Relaxed point defects in CaNaGeTeSe2 (C2/m)

Each is one defect in a periodic cell, named by the atoms that it adds and removes. Nearby atoms may have rearranged, and its site needn't be the most stable one. Unless it was free, the lattice is the bulk crystal's, which may come from another functional.

One Ge vacancy (Ca8Ge7Na8Se16Te8, charge +2), loosely relaxed in r2SCAN+rVV10:
47
Lattice="5.7415 -6.083 -7.4903 5.7415 6.083 -7.4903 8.6362 -6.083 7.9786" pbc="T T T"
Te 11.268 0.001 -13.47
Na 10.392 -2.716 -11.069
Te 11.682 0.006 -9.47
Se 8.137 -2.011 -9.255
Se 8.137 2.01 -9.258
Se 11.776 -4.1 -9.039
Ge 9.254 0 -8.635
Ca 9.342 -3.979 -7.37
Ca 16.363 -3.86 -7.174
Ca 12.858 -2.055 -7.23
Ge 9.333 0.001 -6.203
Ge 12.927 -6.082 -5.971
Se 6.864 -3.936 -5.611
Se 6.869 3.942 -5.609
Se 10.433 -1.99 -5.523
Se 10.43 1.993 -5.523
Se 14.065 -4.077 -5.368
Te 6.878 -0.004 -5.351
Te 10.463 -6.086 -5.195
Na 4.646 -3.348 -3.589
Na 11.793 -8.537 -3.457
Na 11.786 -3.632 -3.459
Na 8.289 -2.321 -3.481
Na 8.288 2.312 -3.481
Na 15.373 -2.421 -3.31
Te 2.32 0 -1.95
Te 13.102 -6.079 -1.729
Te 9.618 0 -1.695
Se 9.514 -8.046 -1.513
Se 9.513 -4.117 -1.51
Se 6.038 -1.982 -1.549
Se 13.127 -10.174 -1.245
Se 13.129 -1.993 -1.244
Ge 10.675 -6.082 -0.869
Ge 7.156 0.002 -0.892
Ca 3.602 -2.103 0.116
Ca 7.117 -4.023 0.264
Ca 10.624 -2.218 0.317
Ca 14.323 -8.088 0.411
Ca 14.326 -4.076 0.416
Ge 10.731 -6.08 1.561
Se 8.328 -2.002 2.125
Se 11.907 -8.067 2.176
Se 11.908 -4.094 2.177
Te 8.311 -6.081 2.433
Na 9.634 -3.664 4.182
Ge 8.516 -6.083 6.78

One Ge vacancy (Ca8Ge7Na8Se16Te8, charge -2), relaxed in r2SCAN+rVV10:
47
Lattice="5.7415 -6.083 -7.4903 5.7415 6.083 -7.4903 8.6362 -6.083 7.9786" pbc="T T T"
Na 10.457 -2.207 -11.382
Te 11.777 0.004 -9.388
Se 8.214 -1.993 -9.272
Se 8.213 1.99 -9.271
Se 11.76 -4.076 -9.14
Ge 9.308 -0.001 -8.603
Ca 9.316 -4 -7.374
Ca 12.925 -2.119 -7.274
Ca 16.537 -3.998 -7.172
Ge 9.377 0.002 -6.167
Ge 12.968 -6.083 -6.053
Se 6.84 -4.187 -5.934
Se 6.842 4.189 -5.926
Se 10.514 -2.001 -5.535
Se 10.514 2.004 -5.535
Se 14.091 -4.073 -5.408
Te 6.933 -0.003 -5.355
Te 17.913 -6.079 -5.341
Te 10.538 -6.086 -5.211
Na 4.711 -3.865 -3.896
Na 8.153 -2.611 -3.762
Na 8.151 2.608 -3.767
Na 11.956 -8.675 -3.305
Na 11.954 -3.478 -3.302
Na 15.397 -2.217 -3.159
Te 9.581 0.002 -1.845
Te 13.172 -6.079 -1.698
Te 2.199 0.004 -1.721
Se 6.021 -2.009 -1.646
Se 9.596 -8.086 -1.522
Se 9.596 -4.081 -1.52
Se 13.273 -10.274 -1.125
Se 13.272 -1.892 -1.124
Ge 7.15 0.001 -1.01
Ge 10.729 -6.084 -0.879
Ca 3.572 -2.083 0.115
Ca 7.186 -3.964 0.22
Ca 10.797 -2.082 0.318
Ca 14.372 -8.186 0.461
Ca 14.374 -3.976 0.465
Ge 10.797 -6.081 1.556
Se 8.354 -2.007 2.083
Se 11.894 -8.073 2.217
Se 11.894 -4.089 2.219
Te 8.328 -6.084 2.34
Na 9.656 -3.867 4.323
Ge 8.631 -6.077 7.944

One Ge vacancy (Ca8Ge7Na8Se16Te8, charge -4), relaxed in r2SCAN+rVV10:
47
Lattice="5.7415 -6.083 -7.4903 5.7415 6.083 -7.4903 8.6362 -6.083 7.9786" pbc="T T T"
Na 10.469 -2.152 -11.439
Te 11.755 0.002 -9.375
Se 8.22 -2.021 -9.269
Se 8.219 2.019 -9.269
Se 11.787 -4.047 -9.117
Ge 9.273 -0.001 -8.616
Ca 9.27 -4.045 -7.372
Ca 12.925 -2.105 -7.272
Ca 16.581 -4.037 -7.17
Ge 9.353 0.004 -6.185
Ge 12.975 -6.083 -6.049
Se 6.937 -4.088 -5.785
Se 6.934 4.09 -5.79
Se 10.521 -1.985 -5.556
Se 10.523 1.992 -5.559
Se 14.065 -4.048 -5.423
Te 6.906 0 -5.394
Te 10.546 -6.083 -5.202
Te 17.661 -6.087 -5.179
Na 4.725 -3.943 -3.955
Na 8.165 2.527 -3.759
Na 8.162 -2.524 -3.75
Na 11.94 -8.614 -3.302
Na 11.941 -3.544 -3.304
Na 15.397 -2.162 -3.113
Te 2.449 0.003 -1.888
Te 9.567 0.008 -1.848
Te 13.207 -6.081 -1.661
Se 6.047 -2.028 -1.624
Se 9.586 -8.069 -1.5
Se 9.589 -4.098 -1.501
Se 13.174 -10.174 -1.265
Se 13.177 -1.985 -1.264
Ge 7.138 0.005 -1.004
Ge 10.759 -6.084 -0.869
Ca 3.527 -2.033 0.114
Ca 7.185 -3.974 0.217
Ca 10.837 -2.042 0.313
Ca 14.373 -8.279 0.463
Ca 14.373 -3.888 0.46
Ge 14.363 -0.002 0.456
Ge 10.834 -6.081 1.563
Se 8.324 -2.033 2.067
Se 11.892 -8.097 2.218
Se 11.89 -4.062 2.212
Te 8.351 -6.084 2.322
Na 9.652 -3.924 4.375

One Ge vacancy (Ca8Ge7Na8Se16Te8, charge +1, atomic moments summing to 0.6 μB), relaxed in r2SCAN+rVV10:
47
Lattice="5.7415 -6.083 -7.4903 5.7415 6.083 -7.4903 8.6362 -6.083 7.9786" pbc="T T T"
Te 11.271 0.002 -13.355
Na 10.422 -2.722 -11.11
Te 11.712 0.002 -9.438
Se 8.161 -2.004 -9.284
Se 8.161 2.001 -9.286
Se 11.749 -4.097 -9.021
Ge 9.27 -0.002 -8.629
Ca 9.284 -3.969 -7.334
Ca 16.422 -3.902 -7.16
Ca 12.866 -2.073 -7.224
Ge 9.31 0.003 -6.192
Ge 12.929 -6.084 -5.976
Se 6.832 -3.756 -5.682
Se 6.833 3.759 -5.687
Se 10.446 -1.977 -5.523
Se 10.446 1.982 -5.523
Se 14.085 -4.085 -5.369
Te 6.863 -0.001 -5.352
Te 10.469 -6.086 -5.185
Na 4.676 -3.349 -3.624
Na 11.796 -8.558 -3.451
Na 11.794 -3.604 -3.454
Na 8.247 -2.354 -3.52
Na 8.239 2.356 -3.53
Na 15.38 -2.378 -3.291
Te 2.319 0 -1.91
Te 13.085 -6.079 -1.766
Te 9.595 0.006 -1.71
Se 9.529 -8.074 -1.497
Se 9.532 -4.091 -1.497
Se 6.011 -1.983 -1.53
Se 13.144 -10.19 -1.257
Se 13.148 -1.974 -1.257
Ge 10.667 -6.083 -0.877
Ge 7.138 0.003 -0.899
Ca 3.544 -2.114 0.151
Ca 7.127 -4.007 0.267
Ca 10.683 -2.177 0.329
Ca 14.32 -8.066 0.379
Ca 14.321 -4.099 0.38
Ge 10.725 -6.081 1.55
Se 8.347 -1.996 2.122
Se 11.903 -8.054 2.168
Se 11.903 -4.109 2.168
Te 8.303 -6.084 2.416
Na 9.635 -3.708 4.199
Ge 8.524 -6.081 6.93

One Ge vacancy (Ca8Ge7Na8Se16Te8, charge -1, atomic moments summing to 0.6 μB), relaxed in r2SCAN+rVV10:
47
Lattice="5.7415 -6.083 -7.4903 5.7415 6.083 -7.4903 8.6362 -6.083 7.9786" pbc="T T T"
Na 10.415 -2.278 -11.311
Te 11.774 -0.004 -9.39
Se 8.196 1.988 -9.255
Se 8.19 -1.984 -9.245
Se 11.782 -4.063 -9.127
Ge 9.306 0.001 -8.591
Ca 9.317 -3.993 -7.387
Ca 12.936 -2.114 -7.252
Ca 16.558 -4.027 -7.115
Ge 9.376 0.009 -6.158
Se 6.719 4.318 -6.054
Ge 12.948 -6.084 -6.047
Se 6.729 -4.296 -6.049
Se 10.488 -2.01 -5.528
Se 10.488 2.028 -5.535
Se 14.09 -4.091 -5.388
Te 6.928 0.015 -5.337
Te 10.503 -6.086 -5.221
Te 17.579 -6.113 -4.988
Na 4.679 -3.871 -3.863
Na 8.153 -2.599 -3.737
Na 8.165 2.628 -3.736
Na 11.932 -8.673 -3.32
Na 11.935 -3.479 -3.318
Na 15.416 -2.27 -3.2
Te 2.437 0.011 -1.936
Te 9.599 0.002 -1.817
Te 13.165 -6.079 -1.712
Se 6.037 -2.014 -1.64
Se 9.625 -8.116 -1.491
Se 9.615 -4.072 -1.502
Se 13.323 -10.332 -1.086
Se 13.317 -1.818 -1.09
Ge 7.158 0 -1.004
Ge 10.726 -6.09 -0.87
Ge 0.328 0.012 -0.388
Ca 3.57 -2.077 0.093
Ca 7.189 -3.972 0.23
Ca 10.803 -2.075 0.357
Ca 14.359 -8.139 0.466
Ca 14.359 -4.01 0.456
Ge 10.794 -6.085 1.563
Se 8.342 -2 2.097
Se 11.91 -8.067 2.228
Se 11.908 -4.099 2.219
Te 8.331 -6.082 2.372
Na 9.668 -3.789 4.271

One Ge vacancy (Ca8Ge7Na8Se16Te8, charge -3, atomic moments summing to 0.6 μB), relaxed in r2SCAN+rVV10:
47
Lattice="5.7415 -6.083 -7.4903 5.7415 6.083 -7.4903 8.6362 -6.083 7.9786" pbc="T T T"
Na 10.471 -2.182 -11.411
Te 11.771 0.004 -9.382
Se 8.219 -2.002 -9.27
Se 8.217 2.002 -9.271
Se 11.762 -4.065 -9.126
Ge 9.296 0 -8.606
Ca 9.287 -4.014 -7.359
Ca 12.926 -2.115 -7.273
Ca 16.565 -4.013 -7.182
Ge 9.369 0.002 -6.173
Ge 12.971 -6.082 -6.052
Se 6.888 -4.13 -5.848
Se 6.889 4.132 -5.85
Se 10.525 -1.992 -5.541
Se 10.523 1.997 -5.542
Se 14.087 -4.065 -5.419
Te 6.923 0.001 -5.374
Te 17.809 -6.086 -5.271
Te 10.542 -6.084 -5.205
Na 4.724 -3.904 -3.929
Na 8.152 -2.564 -3.763
Na 8.148 2.563 -3.763
Na 11.959 -8.64 -3.296
Na 11.957 -3.523 -3.299
Na 15.394 -2.184 -3.132
Te 2.301 0.004 -1.789
Te 9.567 0.004 -1.847
Te 13.188 -6.081 -1.677
Se 6.024 -2.016 -1.636
Se 9.587 -8.076 -1.513
Se 9.588 -4.09 -1.514
Se 13.221 -10.211 -1.209
Se 13.223 -1.951 -1.209
Ge 7.137 0.003 -1.006
Ge 10.741 -6.084 -0.878
Ca 3.546 -2.066 0.127
Ca 7.185 -3.965 0.218
Ca 10.823 -2.068 0.305
Ca 14.373 -8.234 0.463
Ca 14.373 -3.931 0.462
Ge 14.369 -0.001 0.451
Ge 10.811 -6.081 1.555
Se 8.347 -2.014 2.071
Se 11.892 -8.082 2.217
Se 11.891 -4.079 2.216
Te 8.337 -6.082 2.33
Na 9.644 -3.891 4.352

One Te vacancy (Ca8Ge8Na8Se16Te7, charge +2), relaxed in r2SCAN+rVV10:
47
Lattice="5.7415 -6.083 -7.4903 5.7415 6.083 -7.4903 8.6362 -6.083 7.9786" pbc="T T T"
Ge 11.53 -0.001 -13.755
Na 10.363 -2.388 -11.237
Te 11.718 -0.001 -9.426
Se 8.1 -1.945 -9.259
Se 8.103 1.942 -9.26
Se 11.681 -3.988 -9.094
Ge 9.278 -0.002 -8.589
Ca 9.221 -3.846 -7.455
Ca 12.945 -2.027 -7.261
Ca 16.587 -3.924 -7.086
Ge 13.62 -6.084 -6.389
Ge 9.343 0.001 -6.158
Se 6.932 -4.088 -5.644
Se 6.933 4.087 -5.645
Se 10.505 -1.999 -5.534
Se 10.507 2 -5.541
Se 14.098 -4.034 -5.401
Te 6.933 -0.002 -5.272
Te 17.709 -6.089 -4.979
Na 4.621 -3.7 -3.756
Na 8.228 -2.486 -3.568
Na 8.227 2.49 -3.569
Na 11.897 -8.685 -3.358
Na 11.896 -3.489 -3.359
Na 15.515 -2.356 -3.279
Te 2.463 0.001 -1.972
Te 13.159 -6.086 -1.732
Se 5.937 -2.091 -1.606
Se 9.624 -8.087 -1.499
Se 9.624 -4.081 -1.503
Te 9.439 0 -1.543
Se 13.25 -10.172 -1.329
Se 13.25 -1.994 -1.329
Ge 6.838 0.002 -1.075
Ge 10.747 -6.083 -0.858
Ca 3.479 -2.235 0.033
Ca 7.203 -4.057 0.224
Ca 10.845 -2.162 0.401
Ca 14.353 -8.13 0.499
Ca 14.356 -4.039 0.497
Ge 10.818 -6.08 1.571
Se 8.356 -2.053 2.085
Se 11.962 -8.049 2.234
Se 11.968 -4.114 2.233
Te 8.374 -6.085 2.426
Na 9.776 -3.728 4.201
Ge 8.63 -6.082 6.794

One Te vacancy (Ca8Ge8Na8Se16Te7, charge -2), relaxed in r2SCAN+rVV10:
47
Lattice="5.7415 -6.083 -7.4903 5.7415 6.083 -7.4903 8.6362 -6.083 7.9786" pbc="T T T"
Ge 11.532 -0.004 -13.838
Na 10.439 -2.329 -11.133
Te 11.733 0.001 -9.268
Se 11.771 -4.092 -9.158
Se 8.158 -1.909 -9.197
Se 8.16 1.91 -9.197
Ge 9.324 0.001 -8.164
Ca 9.296 -3.958 -7.576
Ca 5.763 -2.057 -7.481
Ca 5.765 2.053 -7.479
Ca 16.512 -4.013 -7.192
Ca 12.89 -2.176 -7.202
Ge 12.631 -6.084 -5.753
Se 6.945 -4.117 -5.713
Se 6.95 4.113 -5.712
Se 10.549 -2.54 -5.571
Ge 9.578 -0.001 -5.586
Se 14.186 -4.171 -5.479
Te 6.792 -0.003 -5.391
Te 17.731 -6.086 -5.045
Na 4.696 -3.754 -3.647
Na 8.267 -2.365 -3.645
Na 8.265 2.361 -3.646
Na 11.963 -8.456 -3.485
Na 11.962 -3.714 -3.488
Na 15.437 -2.55 -3.385
Te 2.408 0.003 -2.141
Te 9.524 -0.001 -1.772
Te 13.164 -6.084 -1.672
Se 6.034 -1.993 -1.67
Se 9.616 -8.085 -1.519
Se 9.616 -4.084 -1.523
Se 13.234 -10.145 -1.387
Se 13.237 -2.024 -1.385
Ge 10.707 -6.083 -0.854
Ge 7.082 0 -0.775
Ca 3.558 -2.122 -0.088
Ca 7.148 -3.908 0.288
Ca 10.77 -2.071 0.296
Ge 10.799 -6.081 1.575
Se 4.808 -3.541 1.917
Se 8.444 -1.915 2.01
Se 11.912 -8.112 2.173
Se 11.912 -4.051 2.172
Te 8.356 -6.085 2.401
Na 9.692 -3.53 4.101
Ge 8.606 -6.083 6.697

One Te vacancy (Ca8Ge8Na8Se16Te7, charge +1, atomic moments summing to 0.6 μB), relaxed in r2SCAN+rVV10:
47
Lattice="5.7415 -6.083 -7.4903 5.7415 6.083 -7.4903 8.6362 -6.083 7.9786" pbc="T T T"
Ge 11.54 -0.001 -13.748
Na 10.4 -2.452 -11.195
Te 11.707 -0.001 -9.434
Se 8.098 -1.961 -9.271
Se 8.098 1.956 -9.268
Se 11.719 -4.076 -9.038
Ge 9.267 -0.003 -8.607
Ca 9.245 -3.868 -7.475
Ca 12.92 -2.047 -7.279
Ca 16.498 -3.999 -7.096
Ge 14.037 -6.083 -6.298
Ge 9.311 0.002 -6.178
Se 6.946 -4.085 -5.647
Se 10.474 -1.993 -5.566
Se 10.477 1.995 -5.569
Se 6.948 4.083 -5.648
Se 13.992 -3.926 -5.297
Te 6.888 0.001 -5.324
Te 17.728 -6.086 -4.954
Na 4.654 -3.634 -3.703
Na 8.198 -2.412 -3.547
Na 8.202 2.416 -3.549
Na 11.855 -3.471 -3.35
Na 11.857 -8.7 -3.348
Na 15.475 -2.379 -3.309
Te 2.436 0 -1.992
Te 9.575 0.004 -1.873
Te 13.151 -6.084 -1.717
Se 9.613 -8.089 -1.509
Se 9.612 -4.08 -1.512
Se 5.978 -2.009 -1.547
Se 13.227 -10.175 -1.309
Se 13.226 -1.992 -1.306
Ge 10.732 -6.084 -0.856
Ge 7.098 0 -0.933
Ca 3.504 -2.215 0.014
Ca 7.18 -4.039 0.211
Ca 10.755 -2.084 0.391
Ca 14.336 -8.146 0.489
Ca 14.337 -4.022 0.489
Ge 10.806 -6.082 1.57
Se 11.939 -8.074 2.206
Se 11.943 -4.091 2.202
Se 8.249 -2.158 2.192
Te 8.356 -6.086 2.398
Na 9.739 -3.71 4.169
Ge 8.613 -6.083 6.798

One Te vacancy (Ca8Ge8Na8Se16Te7, charge -3, atomic moments summing to 0.6 μB), relaxed in r2SCAN+rVV10:
47
Lattice="5.7415 -6.083 -7.4903 5.7415 6.083 -7.4903 8.6362 -6.083 7.9786" pbc="T T T"
Ge 11.549 -0.004 -13.494
Na 10.446 -2.299 -11.213
Te 11.717 0 -9.302
Se 11.774 -4.084 -9.185
Se 8.168 -1.916 -9.228
Se 8.169 1.917 -9.231
Ge 9.299 0.001 -8.197
Ca 9.313 -3.935 -7.563
Ca 5.768 -2.068 -7.493
Ca 5.771 2.065 -7.494
Ca 12.91 -2.167 -7.255
Ca 16.513 -4.033 -7.184
Ge 12.614 -6.084 -5.763
Se 7.056 -3.966 -5.734
Se 7.06 3.96 -5.733
Se 10.612 -2.474 -5.594
Ge 9.525 0.001 -5.614
Se 14.142 -4.144 -5.495
Te 6.721 -0.001 -5.412
Te 17.499 -6.086 -5.033
Na 4.702 -3.784 -3.728
Na 8.268 -2.331 -3.684
Na 8.264 2.329 -3.68
Na 11.982 -8.523 -3.466
Na 11.983 -3.645 -3.468
Na 15.426 -2.49 -3.36
Te 2.378 0.002 -2.061
Te 9.512 -0.001 -1.787
Te 13.176 -6.084 -1.703
Se 6.036 -1.999 -1.697
Se 9.635 -8.09 -1.546
Se 9.636 -4.079 -1.549
Se 13.245 -10.18 -1.338
Se 13.245 -1.989 -1.336
Ge 10.726 -6.084 -0.876
Ge 7.068 0.001 -0.789
Ca 3.573 -2.146 -0.077
Ca 7.168 -3.918 0.234
Ca 10.77 -2.052 0.305
Ge 10.806 -6.082 1.558
Se 4.868 -3.609 1.893
Se 8.399 -1.942 1.995
Se 11.892 -8.121 2.167
Se 11.893 -4.043 2.165
Te 8.356 -6.085 2.357
Na 9.682 -3.594 4.127
Ge 8.61 -6.084 6.969

One Se vacancy (Ca8Ge8Na8Se15Te8, charge +2), relaxed in r2SCAN+rVV10:
47
Lattice="5.7415 -6.083 -7.4903 5.7415 6.083 -7.4903 8.6362 -6.083 7.9786" pbc="T T T"
Ge 11.178 -0.477 -14.016
Na 10.416 -2.5 -11.117
Te 11.726 0.021 -9.441
Se 8.17 -2.067 -9.153
Se 8.116 1.95 -9.198
Se 11.905 -4.05 -9.143
Ge 9.297 -0.028 -8.58
Ca 9.571 -4.025 -7.503
Ca 5.757 2.023 -7.429
Ca 12.974 -2.031 -7.242
Ca 16.493 -3.986 -7.11
Ge 9.37 -0.038 -6.162
Ge 12.948 -6.062 -6.03
Se 10.476 -2.058 -5.551
Se 6.921 4.097 -5.622
Se 10.465 1.975 -5.53
Se 14.074 -4.066 -5.395
Te 6.925 -0.136 -5.324
Te 10.473 -6.091 -5.241
Te 17.636 -6.102 -4.898
Na 11.821 -8.495 -3.474
Na 4.529 -3.546 -3.534
Na 8.371 -2.307 -3.468
Na 8.344 2.353 -3.547
Na 11.825 -3.596 -3.441
Na 15.43 -2.474 -3.33
Te 2.465 0.003 -2.057
Te 9.667 -0.006 -1.766
Te 13.166 -5.972 -1.731
Se 6.06 -1.989 -1.603
Se 9.646 -8.082 -1.475
Se 9.585 -4.1 -1.467
Se 13.216 -10.085 -1.352
Se 13.25 -1.938 -1.218
Ge 7.21 0 -0.964
Ge 10.741 -6.076 -0.843
Ca 3.625 -2.121 0.093
Ca 14.306 -7.971 0.343
Ca 7.172 -4.016 0.262
Ca 10.707 -2.124 0.382
Ge 10.837 -6.082 1.588
Se 8.3 -1.991 2.095
Se 11.991 -8.101 2.202
Se 11.962 -4.079 2.22
Te 8.402 -6.078 2.448
Na 9.721 -3.549 4.122
Ge 8.665 -5.949 6.625

One interstitial Ge atom (Ca8Ge9Na8Se16Te8, charge +2), relaxed in r2SCAN+rVV10:
49
Lattice="5.7415 -6.083 -7.4903 5.7415 6.083 -7.4903 8.6362 -6.083 7.9786" pbc="T T T"
Ge 11.491 0.021 -13.732
Na 10.339 -2.525 -11.15
Te 11.676 0.029 -9.317
Se 8.112 -2.026 -9.234
Se 8.127 2.035 -9.194
Se 11.784 -4.099 -9.083
Ge 9.154 -0.007 -8.588
Ca 5.737 2.032 -7.458
Ca 9.333 -3.988 -7.404
Ca 16.528 -4.046 -7.163
Ca 12.899 -2.096 -7.243
Ge 9.371 -0.012 -6.164
Ge 13.114 -6.095 -6.033
Se 6.955 -4.123 -5.54
Se 10.479 -2.011 -5.548
Se 10.484 1.989 -5.537
Se 14.141 -4.053 -5.422
Se 7.018 4.19 -5.426
Te 10.593 -6.047 -5.302
Te 6.911 -0.036 -5.35
Te 17.699 -6.1 -4.934
Na 4.615 -3.573 -3.677
Ge 8.252 -6.272 -3.577
Na 8.262 -2.299 -3.564
Na 8.259 2.14 -3.566
Na 11.927 -8.606 -3.462
Na 11.906 -3.569 -3.457
Na 15.452 -2.432 -3.32
Te 2.438 -0.02 -2.03
Te 9.619 -0.029 -1.784
Se 9.502 -7.976 -1.703
Te 13.195 -6.099 -1.702
Se 9.574 -4.112 -1.584
Se 6.046 -2.015 -1.583
Se 13.244 -10.202 -1.31
Se 13.258 -2.035 -1.293
Ge 7.158 -0.017 -0.966
Ge 10.764 -6.061 -0.89
Ca 3.628 -2.09 0.116
Ca 7.195 -3.992 0.272
Ca 10.798 -2.096 0.348
Ca 14.362 -8.181 0.502
Ge 10.78 -6.115 1.548
Se 11.904 -8.117 2.144
Se 8.408 -2.032 2.106
Se 11.92 -4.115 2.16
Te 8.351 -6.107 2.388
Na 9.711 -3.718 4.169
Ge 8.646 -6.118 6.79

One interstitial Ge atom (Ca8Ge9Na8Se16Te8, charge +4), loosely relaxed in r2SCAN+rVV10:
49
Lattice="5.7415 -6.083 -7.4903 5.7415 6.083 -7.4903 8.6362 -6.083 7.9786" pbc="T T T"
Ge 11.531 0.06 -13.702
Na 10.315 -2.608 -11.189
Se 8.103 -1.993 -9.291
Te 11.755 0.056 -9.307
Se 8.128 2.026 -9.232
Se 11.753 -4.074 -9.084
Ge 9.156 -0.002 -8.668
Ca 9.28 -3.939 -7.435
Ca 12.923 -2.127 -7.228
Ca 16.567 -4.09 -7.085
Ge 9.477 -0.015 -6.161
Ge 13.111 -6.081 -5.95
Se 10.502 -2.037 -5.552
Se 6.952 -4.063 -5.536
Te 6.978 -0.027 -5.461
Se 10.522 2.001 -5.538
Se 14.143 -4.054 -5.387
Te 10.509 -6.02 -5.313
Se 7.067 4.222 -5.329
Te 17.754 -6.117 -4.881
Na 4.6 -3.475 -3.721
Ge 8.255 -6.39 -3.574
Na 8.259 -2.302 -3.562
Na 8.264 2.078 -3.568
Na 11.952 -8.699 -3.425
Na 11.931 -3.479 -3.412
Na 15.454 -2.377 -3.318
Te 2.462 -0.03 -2.016
Se 9.45 -7.939 -1.807
Te 13.144 -6.125 -1.761
Te 9.547 -0.027 -1.668
Se 9.583 -4.054 -1.59
Se 6.016 -2.03 -1.574
Se 13.241 -10.245 -1.291
Se 13.258 -2.016 -1.27
Ge 7.047 -0.01 -0.969
Ge 10.728 -6.023 -0.921
Ca 3.599 -2.132 0.106
Ca 7.248 -3.939 0.297
Ca 14.338 -4.097 0.436
Ca 10.82 -2.111 0.398
Ca 14.339 -8.194 0.458
Ge 10.746 -6.127 1.523
Se 11.9 -8.098 2.12
Se 11.928 -4.163 2.142
Se 8.413 -1.994 2.162
Te 8.323 -6.106 2.38
Na 9.712 -3.791 4.168
Ge 8.674 -6.131 6.814

One interstitial Ge atom (Ca8Ge9Na8Se16Te8, charge -2), relaxed in r2SCAN+rVV10:
49
Lattice="5.7415 -6.083 -7.4903 5.7415 6.083 -7.4903 8.6362 -6.083 7.9786" pbc="T T T"
Ge 11.665 -0.278 -13.643
Na 10.371 -2.562 -11.206
Te 11.662 -0.019 -9.489
Se 8.167 1.962 -9.358
Se 8.12 -2.042 -9.275
Se 11.743 -4.106 -9.021
Ge 9.232 -0.038 -8.616
Ca 9.319 -3.927 -7.32
Ca 12.976 -2.107 -7.329
Ca 16.597 -4.018 -7.105
Ge 9.299 0.007 -6.196
Se 6.705 3.58 -5.868
Se 10.621 -1.882 -5.575
Se 10.458 2.012 -5.624
Ge 13.048 -6.128 -5.527
Se 14.26 -3.935 -5.474
Se 7.197 -3.312 -5.41
Te 6.844 0.114 -5.417
Te 10.124 -6.124 -5.315
Te 17.761 -6.144 -5.034
Ge 7.58 -5.535 -4.523
Na 4.754 -3.523 -3.721
Na 11.909 -8.655 -3.571
Na 11.878 -3.715 -3.608
Na 8.194 2.398 -3.603
Na 15.462 -2.356 -3.398
Na 8.378 -1.991 -3.37
Te 2.43 0.022 -2.069
Te 13.15 -6.23 -1.835
Te 9.561 0.117 -1.678
Se 9.655 -8.16 -1.569
Se 9.643 -4.084 -1.603
Se 13.225 -2.008 -1.467
Se 6.025 -1.938 -1.515
Se 13.274 -10.209 -1.327
Ge 10.712 -6.121 -0.977
Ge 7.126 0.029 -0.586
Ca 3.484 -2.125 0.043
Ca 14.305 -4.182 0.186
Ca 7.186 -4 0.151
Ca 10.834 -2.073 0.275
Ca 14.383 -8.165 0.451
Ge 10.798 -6.086 1.458
Se 8.547 -2.223 1.976
Se 11.974 -8.046 2.142
Se 11.991 -4.137 2.056
Te 8.357 -6.094 2.291
Na 9.728 -3.75 4.094
Ge 8.651 -6.14 6.864

One interstitial Ge atom (Ca8Ge9Na8Se16Te8, charge -4), loosely relaxed in r2SCAN+rVV10:
49
Lattice="5.7415 -6.083 -7.4903 5.7415 6.083 -7.4903 8.6362 -6.083 7.9786" pbc="T T T"
Ge 11.67 -0.156 -13.37
Ge 10.069 -1.131 -11.7
Te 12.188 0.272 -9.413
Ge 9.267 -0.087 -9.297
Se 11.762 -4.046 -9.223
Se 8.069 2.191 -9.209
Se 7.879 -2.188 -9.077
Ca 12.874 -1.924 -7.452
Ca 9.282 -3.961 -7.406
Ca 5.673 -2.058 -7.397
Ca 5.847 2.252 -7.414
Ca 16.484 -3.786 -7.089
Ge 9.529 0.051 -6.687
Ge 12.969 -5.984 -6.033
Se 7.438 4.088 -5.772
Se 10.514 -1.96 -5.686
Se 10.586 2.006 -5.657
Se 6.953 -4.044 -5.6
Se 13.894 -3.844 -5.494
Te 7.103 0.02 -5.508
Te 10.524 -6.055 -5.283
Te 16.792 -5.692 -4.758
Na 4.619 0.516 -3.883
Na 4.609 -3.724 -3.725
Na 8.32 2.424 -3.664
Na 8.394 -2.393 -3.645
Na 11.853 -8.45 -3.395
Na 11.839 -3.591 -3.415
Na 15.419 -2.412 -3.31
Te 2.344 0.007 -1.948
Te 9.673 0.135 -1.757
Se 6.208 -1.93 -1.733
Se 9.672 -7.987 -1.513
Te 13.172 -5.983 -1.534
Se 9.785 -3.848 -1.347
Se 13.155 -1.921 -1.257
Se 13.155 -10.169 -1.242
Ge 7.215 0.106 -0.981
Ge 10.731 -5.966 -0.586
Ca 3.811 -2.112 -0.079
Ca 7.3 -3.959 0.247
Ca 10.836 -1.841 0.577
Ge 10.82 -5.811 1.913
Se 8.246 -1.976 2.124
Se 11.967 -8.022 2.297
Te 8.189 -6.15 2.385
Se 12.342 -3.294 2.529
Na 9.771 -3.684 4.2
Ge 8.527 -6.058 7.081

One interstitial Ge atom (Ca8Ge9Na8Se16Te8, charge +1, atomic moments summing to 0.6 μB), relaxed in r2SCAN+rVV10:
49
Lattice="5.7415 -6.083 -7.4903 5.7415 6.083 -7.4903 8.6362 -6.083 7.9786" pbc="T T T"
Ge 11.482 0.017 -13.728
Na 10.322 -2.519 -11.118
Te 11.671 0.003 -9.416
Se 8.081 -2.058 -9.187
Se 8.084 2.069 -9.154
Se 11.789 -4.111 -9.081
Ge 9.15 0 -8.599
Ca 5.729 -2.092 -7.454
Ca 9.349 -4.006 -7.363
Ca 5.739 2.043 -7.426
Ca 12.893 -2.085 -7.277
Ca 16.528 -4.036 -7.194
Ge 9.315 -0.017 -6.174
Ge 13.119 -6.085 -6.021
Se 6.93 -4.117 -5.535
Se 14.186 -4.017 -5.462
Se 10.478 -2.004 -5.546
Se 10.478 1.973 -5.538
Se 6.975 4.166 -5.442
Te 6.867 -0.033 -5.285
Te 10.595 -6.076 -5.205
Te 17.681 -6.095 -4.952
Ge 8.254 -6.261 -3.58
Na 4.598 -3.582 -3.64
Na 8.262 -2.305 -3.562
Na 8.26 2.159 -3.566
Na 11.944 -8.593 -3.497
Na 11.925 -3.587 -3.487
Na 15.452 -2.436 -3.319
Te 2.445 -0.017 -2.013
Te 9.662 -0.028 -1.848
Se 9.548 -8.004 -1.687
Te 13.218 -6.095 -1.683
Se 9.595 -4.115 -1.592
Se 6.048 -2.003 -1.582
Se 13.252 -10.191 -1.318
Se 13.261 -2.034 -1.3
Ge 7.215 -0.018 -0.956
Ge 10.777 -6.07 -0.894
Ca 3.634 -2.081 0.149
Ca 7.177 -4.009 0.231
Ca 10.794 -2.091 0.324
Ge 10.778 -6.111 1.545
Se 8.441 -2.062 2.056
Se 11.902 -8.116 2.15
Se 11.909 -4.106 2.165
Te 8.341 -6.102 2.373
Na 9.708 -3.697 4.166
Ge 8.644 -6.112 6.792
